Relaxed crystal structures

BiI3 (C2/m), relaxed in r2SCAN+D4:
{"group": "C2/m", "cell": {"a": 22.801, "b": 4.403, "c": 7.037, "beta": 89.35}, "sites": [["Bi", "4i", 0.3473, 0, 0.9704], ["I", "4i", 0.7779, 0, 0.7373], ["I", "4i", 0.8923, 0, 0.2371], ["I", "4i", 0.4455, 0, 0.7205]]}

BiIBr2 (C2/m), relaxed in r2SCAN+D4:
{"group": "C2/m", "cell": {"a": 22.057, "b": 4.221, "c": 6.651, "beta": 91.24}, "sites": [["Bi", "4i", 0.3447, 0, 0.9724], ["Br", "4i", 0.7781, 0, 0.7429], ["Br", "4i", 0.8869, 0, 0.234], ["I", "4i", 0.4452, 0, 0.7211]]}

BiIBr2 (C2/m), relaxed in r2SCAN+D3:
{"group": "C2/m", "cell": {"a": 21.5, "b": 4.279, "c": 6.673, "beta": 88.75}, "sites": [["Bi", "4i", 0.3555, 0, 0.9789], ["I", "4i", 0.7824, 0, 0.7296], ["Br", "4i", 0.8997, 0, 0.2265], ["Br", "4i", 0.4489, 0, 0.724]]}

BiI3 (Pnma), relaxed in r2SCAN+D4:
{"group": "Pnma", "cell": {"a": 12.353, "b": 4.397, "c": 13.035}, "sites": [["Bi", "4c", 0.153, 0.25, 0.0879], ["I", "4c", 0.87, 0.25, 0.0855], ["I", "4c", 0.8726, 0.25, 0.7476], ["I", "4c", 0.3821, 0.25, 0.0816]]}

BiI2Br (Pnma), relaxed in r2SCAN+D4:
{"group": "Pnma", "cell": {"a": 12.145, "b": 4.313, "c": 12.759}, "sites": [["Bi", "4c", 0.1484, 0.25, 0.0848], ["Br", "4c", 0.8749, 0.25, 0.076], ["I", "4c", 0.8737, 0.25, 0.7458], ["I", "4c", 0.3803, 0.25, 0.0791]]}

BiI2Br (Pnma), relaxed in r2SCAN+D3:
{"group": "Pnma", "cell": {"a": 12.108, "b": 4.289, "c": 12.62}, "sites": [["Bi", "4c", 0.1553, 0.25, 0.095], ["I", "4c", 0.8652, 0.25, 0.0857], ["Br", "4c", 0.8682, 0.25, 0.752], ["I", "4c", 0.3879, 0.25, 0.0879]]}

BiIBr2 (Pnma), relaxed in r2SCAN+D3:
{"group": "Pnma", "cell": {"a": 10.132, "b": 4.298, "c": 14.026}, "sites": [["Bi", "4c", 0.1745, 0.25, 0.0903], ["I", "4c", 0.8293, 0.25, 0.0742], ["Br", "4c", 0.8667, 0.25, 0.7761], ["Br", "4c", 0.4298, 0.25, 0.1082]]}

BiICl2 (Pnma), relaxed in r2SCAN+D3:
{"group": "Pnma", "cell": {"a": 9.752, "b": 4.243, "c": 13.502}, "sites": [["Bi", "4c", 0.178, 0.25, 0.0969], ["I", "4c", 0.821, 0.25, 0.0742], ["Cl", "4c", 0.8582, 0.25, 0.7772], ["Cl", "4c", 0.4281, 0.25, 0.116]]}

BiIBrCl (Pnma), relaxed in r2SCAN+D3:
{"group": "Pnma", "cell": {"a": 9.737, "b": 4.289, "c": 14.093}, "sites": [["Bi", "4c", 0.1784, 0.25, 0.0923], ["I", "4c", 0.822, 0.25, 0.0713], ["Br", "4c", 0.8642, 0.25, 0.7747], ["Cl", "4c", 0.4295, 0.25, 0.109]]}

BiIBrCl (Pnma), relaxed in r2SCAN+D4:
{"group": "Pnma", "cell": {"a": 9.779, "b": 4.294, "c": 14.179}, "sites": [["Bi", "4c", 0.178, 0.25, 0.0924], ["I", "4c", 0.8219, 0.25, 0.0701], ["Br", "4c", 0.8642, 0.25, 0.7753], ["Cl", "4c", 0.4279, 0.25, 0.1093]]}
